Relaxed structures from a DFT study of anatase TiO2 with 1 Gd for Ti and 1 interstitial H in 8 formula units; lowest arrangement found, stress-free

They can include metastable forms, forms that only their symmetry keeps from distorting, and reference structures, such as a clean host or a free molecule. Many lattices were held, and may come from another functional. Learned potentials proposed many of the starting structures, and made any amorphous part.

A crystal, started in the anatase structure (1 Gd, 1 H, 16 O and 7 Ti atoms), loosely relaxed in PBEsol with the lattice free:
25
Lattice="3.7882 3.7602 -0.0358 3.7932 -3.7647 -0.0495 0.1049 -0.0125 -10.1366" pbc="T T T"
O 4.08 -1.874 -9.949
O 4.17 1.884 -9.874
O 7.372 -0.105 -8.444
O 3.563 0.102 -8.426
Ti 3.809 1.872 -7.913
Gd 3.796 -1.871 -7.625
O 5.388 1.88 -6.954
O 2.172 1.889 -6.888
O 3.801 -1.39 -5.334
H 3.808 -0.399 -5.17
O 3.817 1.381 -4.916
Ti 2.076 1.902 -4.948
Ti 5.557 1.9 -4.937
O 1.592 0.001 -4.591
O 6.044 -0.003 -4.639
O 2.016 -1.868 -2.973
O 5.656 -1.871 -3.016
Ti 5.76 -0.011 -2.591
Ti 1.924 0.017 -2.546
O 3.845 0.06 -2.215
O 3.843 3.691 -2.149
O 5.767 -0.001 -0.658
O 1.976 0.053 -0.618
Ti 3.862 0.006 -0.215
Ti 0.072 0.042 -0.138

A crystal, started in the anatase structure (1 Gd, 1 H, 16 O and 7 Ti atoms), relaxed in PBEsol with the lattice free:
25
Lattice="3.7555 3.7786 -0.0499 3.7602 -3.7835 -0.0267 0.0985 0.0279 -10.1826" pbc="T T T"
Gd 0.176 -0.026 -10.163
Ti 3.914 -0.017 -9.915
O 4.139 -1.807 -9.419
O 4.142 1.768 -9.414
O 3.56 -0.016 -7.952
O 7.42 -0.021 -7.905
Ti 3.764 -1.925 -7.509
Ti 3.76 1.885 -7.497
O 5.633 -1.885 -7.057
O 5.629 1.835 -7.066
O 3.776 -1.77 -5.517
O 3.772 1.814 -5.474
Ti 5.64 -1.867 -5.115
Ti 5.675 1.882 -5.131
O 5.778 0.006 -4.692
O 1.785 0.005 -4.65
O 5.402 -1.846 -3.076
O 2.223 -1.848 -3.039
O 3.808 0.57 -2.76
Ti 1.921 -0.065 -2.718
Ti 5.707 -0.067 -2.701
H 3.809 1.553 -2.654
O 3.821 3.518 -2.318
O 5.428 -0.059 -0.773
O 2.259 -0.056 -0.712

A crystal, started in the anatase structure (1 Gd, 1 H, 16 O and 7 Ti atoms), relaxed in r2SCAN+rVV10 with the lattice free:
25
Lattice="3.7574 3.7785 -0.0505 3.7613 -3.7827 -0.0383 0.1149 0.0133 -10.195" pbc="T T T"
Gd 0.205 -0.027 -10.173
Ti 3.94 -0.018 -9.931
O 4.169 -1.807 -9.432
O 4.172 1.763 -9.423
O 3.545 -0.021 -7.969
O 7.432 -0.026 -7.916
Ti 3.769 -1.924 -7.522
Ti 3.766 1.879 -7.504
O 5.637 -1.881 -7.073
O 5.633 1.818 -7.076
O 3.781 -1.755 -5.531
O 3.779 1.789 -5.482
Ti 5.646 -1.876 -5.133
Ti 5.684 1.871 -5.143
O 1.77 -0.004 -4.66
O 5.81 -0.004 -4.706
O 5.406 -1.855 -3.089
O 2.233 -1.858 -3.049
O 3.816 0.539 -2.798
Ti 1.92 -0.075 -2.728
Ti 5.721 -0.077 -2.714
H 3.817 1.505 -2.669
O 3.831 3.502 -2.317
O 5.435 -0.044 -0.787
O 2.277 -0.041 -0.725

A crystal, started in the anatase structure (1 Gd, 1 H, 16 O and 7 Ti atoms), relaxed in LDA with the lattice free:
25
Lattice="3.7134 3.725 -0.0595 3.7202 -3.7321 -0.0425 0.1321 0.0194 -10.1421" pbc="T T T"
Gd 0.232 -0.042 -10.126
Ti 3.928 -0.029 -9.887
O 4.195 -1.794 -9.384
O 4.204 1.726 -9.37
O 3.475 -0.032 -7.961
O 7.31 -0.039 -7.925
Ti 3.722 -1.906 -7.497
Ti 3.719 1.844 -7.478
O 5.572 -1.88 -7.041
O 5.568 1.782 -7.045
O 3.741 -1.733 -5.524
O 3.737 1.78 -5.473
Ti 5.587 -1.856 -5.111
Ti 5.624 1.846 -5.122
O 5.731 -0.003 -4.684
O 1.768 -0.002 -4.632
O 5.319 -1.831 -3.083
O 2.253 -1.83 -3.038
O 3.782 0.61 -2.763
Ti 1.925 -0.054 -2.707
Ti 5.65 -0.059 -2.706
H 3.785 1.6 -2.628
O 3.796 3.411 -2.319
O 5.389 -0.058 -0.798
O 2.259 -0.053 -0.731
